Relaxed point defects in TaON (P21/c)

Each is one defect in a periodic cell, named by the atoms that it adds and removes. Nearby atoms may have rearranged, and its site needn't be the most stable one. Unless it was free, the lattice is the bulk crystal's, which may come from another functional.

One interstitial Co atom (CoN32O32Ta32, charge +2, atomic moments summing to 1 μB), loosely relaxed in r2SCAN:
97
Lattice="-1.7299 0 10.2272 9.0779 0 5.1073 -0.8649 10.0696 5.1136" pbc="T T T"
Ta 0.79 0.113 1.425
N -0.133 3.814 2.7
O 1.658 0.915 3.317
Ta 0.334 2.315 4.155
O 2.055 3.433 4.376
N 3.855 1.241 4.982
N 4.392 3.811 5.195
N -0.613 8.798 5.186
N -0.627 3.804 5.254
O 6.161 1.623 5.838
O 1.195 1.625 5.912
O 1.185 6.668 5.877
Ta 2.918 2.754 6.215
Ta 7.752 2.781 6.153
Ta 2.902 7.773 6.195
Ta 4.889 0.217 6.532
Ta 4.886 5.278 6.548
Ta -0.077 0.198 6.552
Ta -0.069 5.271 6.57
O 1.628 4.147 6.895
O 6.589 4.178 6.879
O 1.634 9.177 6.87
N 3.436 1.281 7.542
N 8.59 1.456 7.477
N 3.413 6.324 7.546
N 3.941 8.786 7.746
N -1.055 3.757 7.797
N 3.95 3.75 7.75
N -1.041 8.809 7.756
O 0.762 0.872 8.431
O 5.778 0.911 8.392
O 0.752 5.92 8.44
O 5.724 5.914 8.443
Ta 2.464 4.808 8.755
Ta 7.423 4.826 8.769
Ta 2.462 9.856 8.755
Ta -0.504 2.264 9.061
Ta 4.489 2.291 9.081
Ta -0.502 7.334 9.105
Ta 4.455 7.335 9.096
O 1.215 3.394 9.443
O 6.187 3.393 9.418
O 1.196 8.442 9.424
O 6.165 8.43 9.416
N 3.011 1.227 10.087
N 7.942 1.193 10.091
N 7.956 6.249 10.111
N 2.98 6.266 10.105
N 3.558 3.818 10.295
N -1.468 8.82 10.312
N 3.509 8.844 10.304
N -1.439 3.769 10.408
O 0.388 1.589 10.951
O 5.293 1.642 10.978
O 0.331 6.672 10.981
O 5.283 6.695 10.992
Ta 2.141 2.733 11.264
Ta 6.97 2.749 11.333
Ta 2.044 7.784 11.308
Ta 6.984 7.766 11.298
Ta 4.038 0.212 11.651
Ta 4.032 5.277 11.657
Ta -0.961 5.361 11.667
Co -0.673 2.689 12.043
O 0.721 4.051 12.003
O 5.741 4.178 11.981
O 0.772 9.176 11.989
O 5.765 9.226 11.975
N 2.565 1.29 12.642
N 7.537 1.285 12.631
N 2.536 6.317 12.661
N 7.521 6.339 12.666
N 3.074 3.762 12.855
N -1.891 8.786 12.871
N 3.095 8.778 12.861
O 4.865 0.886 13.529
O -0.098 5.931 13.523
O 4.87 5.93 13.534
Ta 1.607 4.81 13.891
Ta 6.566 4.824 13.866
Ta 1.606 9.834 13.861
Ta 6.538 9.806 13.878
Ta 3.587 2.285 14.186
Ta -1.37 7.329 14.224
Ta 3.586 7.318 14.208
O 5.311 3.403 14.507
O 0.336 8.432 14.542
O 5.307 8.447 14.531
N 7.118 1.199 15.177
N 2.113 6.265 15.216
N 7.084 6.261 15.215
N 2.648 8.835 15.414
O 4.424 6.681 16.094
Ta 6.122 7.792 16.43
O 4.877 9.198 17.079
N 6.638 6.348 17.781
Ta 5.695 9.842 18.975

One interstitial Ni atom (N32NiO32Ta32, charge +2, atomic moments summing to 1.9 μB), loosely relaxed in r2SCAN:
97
Lattice="-1.7299 0 10.2272 9.0779 0 5.1073 -0.8649 10.0696 5.1136" pbc="T T T"
Ta 0.59 0.248 1.632
N -0.168 3.758 2.661
O 1.564 0.88 3.36
Ta 0.317 2.324 4.053
O 2.048 3.395 4.331
N 3.837 1.23 4.988
N -0.628 3.812 5.227
N 4.362 3.802 5.202
N -0.516 8.9 5.21
O 1.167 1.648 5.924
O 6.143 1.662 5.886
O 1.191 6.69 5.889
Ta 2.887 2.748 6.196
Ta 7.84 2.771 6.208
Ta 2.942 7.704 6.202
Ta 4.939 0.223 6.507
Ta -0.088 0.213 6.565
Ta 4.896 5.243 6.558
Ta -0.074 5.274 6.565
O 1.629 4.166 6.878
O 6.589 4.162 6.887
O 1.606 9.208 6.866
N 3.453 1.279 7.531
N 8.273 1.349 7.635
N 3.421 6.304 7.562
N 3.934 8.773 7.737
N 3.927 3.727 7.768
N -1.049 3.763 7.766
N -1.082 8.788 7.797
O 5.683 0.846 8.472
O 0.764 0.854 8.462
O 0.743 5.901 8.45
O 5.719 5.903 8.453
Ta 2.446 4.793 8.764
Ta 7.418 4.808 8.768
Ta 2.46 9.853 8.762
Ta 4.446 2.296 9.124
Ta -0.571 2.362 9.127
Ta -0.515 7.319 9.132
Ta 4.475 7.328 9.102
O 1.181 3.375 9.438
O 6.157 3.369 9.425
O 1.204 8.42 9.404
O 6.209 8.42 9.425
N 2.896 1.171 10.114
N 3 6.256 10.101
N 7.958 6.275 10.113
N 7.928 1.217 10.159
N -1.479 3.819 10.325
N 3.491 3.792 10.322
N -1.466 8.835 10.339
N 3.521 8.849 10.277
O 5.243 1.648 11.012
O 0.252 1.665 11.049
O 0.324 6.672 10.997
O 5.293 6.699 11.011
Ta 6.975 2.739 11.334
Ta 2.03 2.76 11.34
Ta 2.053 7.745 11.277
Ta 7.005 7.771 11.311
Ta 4.022 0.199 11.664
Ta -0.947 5.265 11.681
Ta 4.03 5.259 11.667
O 0.756 4.145 11.997
O 5.731 4.165 11.982
O 0.807 9.189 11.968
O 5.767 9.221 11.963
N 2.536 1.284 12.664
N 7.516 1.294 12.7
N 2.538 6.308 12.666
N 7.522 6.34 12.667
N 3.174 8.72 12.803
N 3.074 3.748 12.875
N -1.895 8.781 12.889
O 4.859 5.905 13.549
O 4.844 0.869 13.562
O -0.116 5.917 13.556
Ta 1.778 9.823 13.703
Ta 1.589 4.801 13.873
Ta 6.552 4.823 13.877
Ta 6.508 9.843 13.929
Ta 3.59 2.291 14.215
Ta -1.388 7.303 14.212
Ta 3.607 7.296 14.227
O 5.297 3.407 14.545
O 0.392 8.392 14.5
O 5.305 8.404 14.549
N 2.119 6.247 15.23
N 7.087 6.264 15.232
N 7.042 1.245 15.275
Ni -0.135 10.055 15.328
N 2.674 8.822 15.39
O 4.421 6.66 16.118
Ta 6.129 7.775 16.447
O 4.876 9.198 17.1
N 6.645 6.318 17.786
Ta 5.698 9.869 18.997

One interstitial Ni atom (N32NiO32Ta32, charge +4), loosely relaxed in r2SCAN:
97
Lattice="-1.7299 0 10.2272 9.0779 0 5.1073 -0.8649 10.0696 5.1136" pbc="T T T"
Ta 0.649 0.215 1.52
N -0.143 3.772 2.67
O 1.596 0.882 3.318
Ta 0.355 2.299 4.015
O 2.071 3.423 4.325
N 3.909 1.277 4.901
N -0.599 3.826 5.217
N 4.377 3.868 5.22
N -0.62 8.861 5.24
O 1.198 1.637 5.857
O 6.162 1.696 5.943
O 1.19 6.688 5.897
Ta 2.882 2.774 6.18
Ta 7.892 2.786 6.245
Ta 2.895 7.647 6.252
Ta 4.952 0.236 6.535
Ta -0.108 0.253 6.551
Ta -0.077 5.269 6.569
Ta 4.931 5.275 6.59
O 1.638 4.162 6.882
O 6.623 4.2 6.899
O 1.565 9.154 6.925
N 3.448 1.283 7.478
N 8.33 1.315 7.594
N 3.438 6.28 7.579
N 3.944 3.734 7.76
N -1.013 3.755 7.766
N -1.063 8.786 7.797
N 3.896 8.757 7.815
O 0.766 0.946 8.357
O 0.76 5.928 8.443
O 5.693 0.873 8.469
O 5.736 5.931 8.467
Ta 2.455 4.82 8.762
Ta 7.448 4.837 8.78
Ta 2.438 9.809 8.827
Ta -0.529 2.299 9.083
Ta 4.485 2.329 9.088
Ta -0.516 7.327 9.136
Ta 4.475 7.337 9.132
O 6.166 3.4 9.424
O 1.194 8.421 9.447
O 1.174 3.432 9.465
O 6.155 8.461 9.468
N 2.888 1.293 10.038
N 7.937 1.247 10.131
N 2.994 6.266 10.117
N 7.961 6.293 10.131
N -1.423 3.814 10.334
N 3.517 3.823 10.314
N -1.478 8.845 10.34
N 3.489 8.851 10.367
Ni 1.726 0.19 10.942
O 0.361 1.514 10.971
O 5.281 1.676 10.991
O 0.328 6.664 11.001
O 5.29 6.688 11.031
Ta 7.015 2.77 11.323
Ta 2.017 2.881 11.295
Ta 2.041 7.729 11.322
Ta 6.993 7.769 11.339
Ta 4.186 0.273 11.721
Ta -0.949 5.286 11.69
Ta 4.071 5.267 11.658
O 0.755 4.176 12.02
O 5.741 4.153 12.02
O 0.749 9.159 11.963
O 5.736 9.205 12.021
N 2.416 1.174 12.443
N 7.476 1.302 12.678
N 2.588 6.269 12.674
N 7.524 6.322 12.689
N 3.07 3.674 12.887
N 3.091 8.727 12.909
N -1.914 8.817 12.907
O 4.797 0.926 13.59
O 4.876 5.904 13.566
O -0.086 5.975 13.578
Ta 1.624 9.86 13.655
Ta 1.583 4.84 13.892
Ta 6.619 4.822 13.892
Ta 6.538 9.856 13.919
Ta 3.673 7.262 14.208
Ta -1.379 7.365 14.246
Ta 3.663 2.401 14.319
O 5.318 3.452 14.616
O 5.25 8.471 14.601
O 0.278 8.575 14.596
N 2.148 6.332 15.233
N 7.077 6.276 15.248
N 7.081 1.267 15.252
N 2.397 9.066 15.531
O 4.408 6.733 16.127
Ta 6.155 7.779 16.459
O 4.856 9.183 17.161
N 6.666 6.346 17.806
Ta 5.702 9.853 19.038

One interstitial Ni atom (N32NiO32Ta32, charge +1, atomic moments summing to 1 μB), loosely relaxed in r2SCAN:
97
Lattice="-1.7299 0 10.2272 9.0779 0 5.1073 -0.8649 10.0696 5.1136" pbc="T T T"
Ta 0.663 0.221 1.491
N -0.16 3.745 2.647
O 1.589 0.861 3.33
Ta 0.347 2.292 4.005
O 2.066 3.39 4.311
N 3.852 1.228 4.973
N -0.6 3.804 5.206
N 4.378 3.798 5.199
N -0.62 8.842 5.219
O 1.186 1.634 5.887
O 6.144 1.652 5.87
O 1.198 6.666 5.875
Ta 2.894 2.742 6.198
Ta 7.856 2.752 6.195
Ta 2.941 7.752 6.185
Ta 4.911 0.224 6.532
Ta -0.083 0.225 6.563
Ta 4.909 5.248 6.551
Ta -0.069 5.268 6.55
O 1.637 4.153 6.872
O 6.606 4.154 6.873
O 1.527 9.096 6.941
N 3.428 1.278 7.531
N 3.429 6.311 7.548
N 8.326 1.303 7.569
N -1.03 3.744 7.757
N 3.943 3.734 7.758
N -1.072 8.781 7.782
N 3.922 8.779 7.766
O 5.705 0.864 8.441
O 0.755 5.918 8.435
O 5.724 5.9 8.443
O 0.758 0.886 8.453
Ta 2.464 4.815 8.747
Ta 7.435 4.803 8.761
Ta 2.442 9.814 8.812
Ta -0.534 2.302 9.098
Ta 4.457 2.292 9.106
Ta -0.522 7.317 9.119
Ta 4.465 7.321 9.097
O 1.199 3.406 9.44
O 6.171 3.378 9.415
O 1.187 8.422 9.45
O 6.165 8.424 9.422
N 2.955 1.218 10.091
N 7.953 1.224 10.12
N 2.984 6.266 10.104
N 7.953 6.262 10.11
N -1.476 3.812 10.313
N 3.52 3.824 10.307
N -1.464 8.839 10.335
N 3.504 8.835 10.314
O 5.283 1.637 10.981
O 0.309 6.673 11
O 5.286 6.681 10.996
Ni 1.56 0.343 11.062
O 0.197 1.754 11.058
Ta 7 2.738 11.312
Ta 2.03 2.857 11.321
Ta 2.034 7.751 11.312
Ta 6.988 7.769 11.319
Ta 4.064 0.193 11.654
Ta -0.957 5.266 11.672
Ta 4.046 5.273 11.663
O 0.771 4.204 11.995
O 5.739 4.151 11.977
O 0.771 9.178 11.992
O 5.737 9.198 11.976
N 2.489 1.263 12.59
N 7.508 1.283 12.666
N 2.552 6.306 12.666
N 7.526 6.32 12.663
N 3.107 8.749 12.835
N 3.079 3.745 12.876
N -1.892 8.783 12.892
O 4.833 0.873 13.538
O 4.872 5.9 13.54
O -0.111 5.929 13.562
Ta 1.648 9.816 13.787
Ta 1.591 4.816 13.888
Ta 6.568 4.806 13.865
Ta 6.539 9.841 13.897
Ta 3.596 2.29 14.209
Ta -1.38 7.325 14.236
Ta 3.612 7.312 14.214
O 5.294 3.39 14.536
O 5.321 8.405 14.535
O 0.339 8.462 14.573
N 7.054 1.227 15.217
N 2.125 6.254 15.227
N 7.084 6.261 15.22
N 2.725 8.8 15.385
O 4.435 6.655 16.107
Ta 6.143 7.766 16.437
O 4.878 9.167 17.105
N 6.655 6.321 17.786
Ta 5.696 9.837 18.991

One interstitial Ni atom (N32NiO32Ta32, charge +3, atomic moments summing to 0.9 μB), loosely relaxed in r2SCAN:
97
Lattice="-1.7299 0 10.2272 9.0779 0 5.1073 -0.8649 10.0696 5.1136" pbc="T T T"
Ta 0.658 0.226 1.51
N -0.156 3.763 2.663
O 1.6 0.886 3.322
Ta 0.353 2.303 4.012
O 2.07 3.412 4.323
N 3.884 1.258 4.958
N -0.597 3.82 5.217
N 4.374 3.845 5.211
N -0.61 8.858 5.237
O 1.19 1.643 5.872
O 6.153 1.684 5.908
O 1.184 6.685 5.904
Ta 2.887 2.766 6.192
Ta 7.871 2.776 6.224
Ta 2.894 7.658 6.235
Ta 4.934 0.244 6.543
Ta -0.101 0.249 6.55
Ta -0.082 5.267 6.571
Ta 4.923 5.263 6.577
O 1.636 4.162 6.886
O 6.615 4.193 6.886
O 1.569 9.164 6.916
N 3.441 1.294 7.514
N 8.33 1.314 7.585
N 3.432 6.286 7.573
N 3.946 3.74 7.762
N -1.019 3.757 7.773
N -1.058 8.79 7.792
N 3.901 8.765 7.807
O 0.764 0.923 8.388
O 0.756 5.926 8.447
O 5.702 0.885 8.461
O 5.731 5.928 8.459
Ta 2.456 4.821 8.764
Ta 7.442 4.832 8.776
Ta 2.45 9.824 8.83
Ta -0.523 2.303 9.097
Ta 4.478 2.329 9.097
Ta -0.518 7.326 9.132
Ta 4.472 7.339 9.126
O 6.169 3.4 9.424
O 1.196 8.427 9.44
O 1.186 3.426 9.468
O 6.165 8.45 9.458
N 7.941 1.244 10.127
N 2.911 1.293 10.067
N 2.988 6.273 10.117
N 7.957 6.282 10.13
N -1.443 3.812 10.331
N 3.525 3.832 10.317
N -1.48 8.845 10.335
N 3.495 8.852 10.358
Ni 1.741 0.214 10.977
O 0.356 1.553 10.994
O 5.293 1.675 10.997
O 0.319 6.67 11.004
O 5.289 6.695 11.024
Ta 7.017 2.77 11.325
Ta 2.039 2.879 11.322
Ta 2.036 7.748 11.322
Ta 6.994 7.773 11.335
Ta 4.177 0.273 11.729
Ta -0.955 5.28 11.687
Ta 4.058 5.281 11.666
O 0.755 4.174 12.015
O 5.742 4.165 12.008
O 0.755 9.179 11.96
O 5.735 9.205 12.013
N 2.501 1.245 12.551
N 7.495 1.303 12.68
N 2.569 6.3 12.675
N 7.52 6.326 12.687
N 3.081 3.738 12.889
N 3.087 8.747 12.898
N -1.905 8.808 12.899
O 4.839 0.902 13.597
O -0.103 5.944 13.573
O 4.867 5.928 13.564
Ta 1.619 9.861 13.692
Ta 1.586 4.834 13.891
Ta 6.593 4.813 13.89
Ta 6.538 9.855 13.909
Ta 3.648 7.285 14.211
Ta -1.376 7.354 14.238
Ta 3.617 2.343 14.257
O 5.301 3.425 14.577
O 0.305 8.483 14.555
O 5.252 8.474 14.595
N 7.088 1.259 15.25
N 2.141 6.317 15.233
N 7.073 6.273 15.242
N 2.426 9.047 15.519
O 4.402 6.729 16.124
Ta 6.151 7.775 16.453
O 4.866 9.183 17.154
N 6.658 6.339 17.799
Ta 5.713 9.849 19.034

One interstitial Ni atom (N64NiO64Ta64), loosely relaxed in r2SCAN:
193
Lattice="-8.213 0 -10.2209 9.9429 -10.0696 -0.0063 -9.9429 -10.0696 0.0063" pbc="T T T"
N -12.814 -11.358 -10.156
N -7.956 -16.324 -10.12
N -7.943 -11.295 -10.115
N -2.981 -11.295 -10.118
N -7.956 -6.265 -10.119
N -2.98 -6.273 -10.117
N -12.901 -6.242 -10.114
N -7.962 -1.233 -10.116
O -6.16 -3.424 -9.466
O -6.277 -18.363 -9.373
O -11.12 -13.489 -9.441
O -6.174 -13.453 -9.434
O -1.198 -13.453 -9.443
Ni -14.875 -9.69 -9.358
O -11.145 -8.432 -9.447
O -6.173 -8.428 -9.438
O -1.201 -8.426 -9.44
Ta -14.361 -12.353 -9.158
Ta -9.435 -17.388 -9.122
Ta -9.425 -12.366 -9.123
Ta -4.461 -12.353 -9.118
Ta -9.434 -7.327 -9.12
Ta -4.461 -7.325 -9.118
Ta -14.382 -7.221 -9.088
Ta -9.436 -2.293 -9.119
Ta -7.438 -14.865 -8.769
Ta -2.447 -14.853 -8.766
Ta -12.392 -9.873 -8.756
Ta -7.432 -9.841 -8.769
Ta -2.462 -9.84 -8.772
Ta -7.424 -4.803 -8.778
Ta -2.452 -4.812 -8.775
Ta 2.427 -9.852 -8.747
O -5.717 -10.938 -8.451
O -0.753 -10.942 -8.454
O -10.687 -5.903 -8.451
O -10.685 -15.986 -8.444
O -5.702 -15.92 -8.442
O -10.685 -10.969 -8.442
O -5.719 -5.913 -8.448
O -5.813 -0.98 -8.408
N -8.908 -13.814 -7.768
N -3.933 -13.801 -7.768
N -8.913 -8.78 -7.77
N -3.94 -8.776 -7.77
N 0.994 -8.769 -7.763
N -8.904 -3.74 -7.771
N -3.921 -3.737 -7.781
N -13.889 -8.742 -7.75
N -8.375 -16.393 -7.564
N -8.38 -11.358 -7.559
N -3.412 -11.35 -7.564
N 1.529 -11.351 -7.557
N -8.383 -6.324 -7.562
N -3.413 -6.32 -7.562
N -3.395 -16.358 -7.547
N -13.367 -11.351 -7.535
O -6.607 -14.221 -6.874
O -1.622 -14.214 -6.886
O -11.577 -9.195 -6.878
O -6.606 -9.19 -6.879
O -1.644 -9.194 -6.877
O 3.328 -9.209 -6.889
O -1.626 -4.162 -6.883
O -6.602 -4.149 -6.886
Ta -9.859 -15.333 -6.559
Ta -9.86 -10.296 -6.56
Ta -4.892 -10.29 -6.564
Ta 0.059 -10.291 -6.551
Ta -9.856 -5.259 -6.565
Ta -4.889 -5.254 -6.567
Ta -4.893 -15.311 -6.548
Ta -14.833 -10.304 -6.513
Ta -2.889 -17.841 -6.207
Ta -7.865 -12.808 -6.209
Ta -2.892 -12.803 -6.215
Ta 2.076 -12.813 -6.216
Ta -7.862 -7.774 -6.214
Ta -2.897 -7.772 -6.213
Ta 2.079 -7.776 -6.217
Ta -2.887 -2.749 -6.218
O -6.146 -16.747 -5.902
O -11.122 -11.709 -5.889
O -6.151 -11.708 -5.896
O -1.185 -11.707 -5.891
O -11.121 -6.674 -5.896
O -6.151 -6.669 -5.893
O -1.178 -6.675 -5.898
O -6.155 -1.636 -5.875
N -4.374 -18.913 -5.201
N -9.344 -13.876 -5.213
N -4.367 -13.87 -5.215
N 0.604 -13.873 -5.222
N -9.342 -8.839 -5.214
N -4.374 -8.837 -5.214
N 0.601 -8.84 -5.213
N -4.371 -3.801 -5.218
N -3.846 -16.333 -5.003
N -8.817 -11.295 -5.002
N -3.842 -11.292 -5.017
N 1.124 -11.297 -5.005
N -8.815 -6.26 -5.004
N -3.847 -6.259 -5.005
N 1.13 -6.267 -5.012
N -3.846 -1.231 -4.992
O -2.066 -18.497 -4.331
O -7.037 -13.463 -4.324
O -2.064 -13.463 -4.327
O 2.908 -13.465 -4.332
O -7.038 -8.425 -4.323
O -2.064 -8.424 -4.328
O 2.909 -8.431 -4.334
O -2.065 -3.394 -4.325
Ta -5.325 -17.396 -4.002
Ta -10.295 -12.361 -4.002
Ta -5.319 -12.362 -4.013
Ta -0.352 -12.36 -4.005
Ta -10.295 -7.325 -4.009
Ta -5.322 -7.328 -4.005
Ta -0.353 -7.326 -4.009
Ta -5.326 -2.292 -3.998
Ta -3.323 -14.878 -3.655
Ta 1.65 -14.876 -3.664
Ta -8.3 -9.838 -3.656
Ta -3.323 -9.843 -3.661
Ta 1.646 -9.842 -3.659
Ta 6.618 -9.842 -3.655
Ta -3.323 -4.809 -3.66
Ta 1.647 -4.811 -3.664
O -6.585 -15.987 -3.344
O -1.608 -15.984 -3.347
O -11.556 -10.945 -3.334
O -6.583 -10.943 -3.344
O -1.605 -10.939 -3.347
O 3.359 -10.946 -3.339
O -6.58 -5.91 -3.335
O -1.613 -5.907 -3.344
N -4.809 -13.823 -2.667
N 0.174 -13.816 -2.664
N -9.782 -8.777 -2.659
N -4.803 -8.785 -2.657
N 0.169 -8.78 -2.662
N 5.136 -8.781 -2.66
N -4.805 -3.749 -2.66
N 0.165 -3.75 -2.664
N 0.697 -16.391 -2.457
N -4.258 -11.373 -2.48
N 0.696 -11.358 -2.452
N 5.661 -11.359 -2.451
N 0.688 -6.326 -2.454
N -4.277 -16.397 -2.449
N -9.247 -11.358 -2.447
N -4.273 -6.332 -2.445
O -2.483 -14.243 -1.778
O 2.478 -14.226 -1.775
O -7.478 -9.181 -1.763
O -2.497 -9.193 -1.773
O 2.472 -9.193 -1.773
O 7.441 -9.196 -1.778
O -2.504 -4.16 -1.768
O 2.463 -4.189 -1.785
Ta -5.757 -15.336 -1.451
Ta -0.784 -15.328 -1.457
Ta -5.758 -10.323 -1.48
Ta -0.783 -10.295 -1.452
Ta 4.184 -10.293 -1.451
Ta -5.75 -5.254 -1.454
Ta -0.792 -5.265 -1.453
Ta -10.73 -10.301 -1.448
Ta 1.197 -17.83 -1.116
Ta -3.745 -12.818 -1.114
Ta 1.218 -12.81 -1.104
Ta 6.182 -12.809 -1.11
Ta -3.767 -7.79 -1.089
Ta 1.212 -7.777 -1.105
Ta 6.182 -7.778 -1.105
Ta 1.213 -2.76 -1.111
O -2.045 -16.746 -0.785
O -6.995 -11.794 -0.835
O -2.013 -11.729 -0.801
O 2.927 -11.707 -0.786
O -7.011 -6.666 -0.769
O -2.052 -6.684 -0.794
O 2.926 -6.68 -0.786
O -2.051 -1.641 -0.787
N -0.282 -18.912 -0.114
N -5.223 -13.895 -0.104
N -0.258 -13.874 -0.109
N 4.704 -13.868 -0.106
N -5.262 -8.851 -0.089
N -0.266 -8.84 -0.105
N 4.703 -8.841 -0.106
N -0.276 -3.811 -0.105
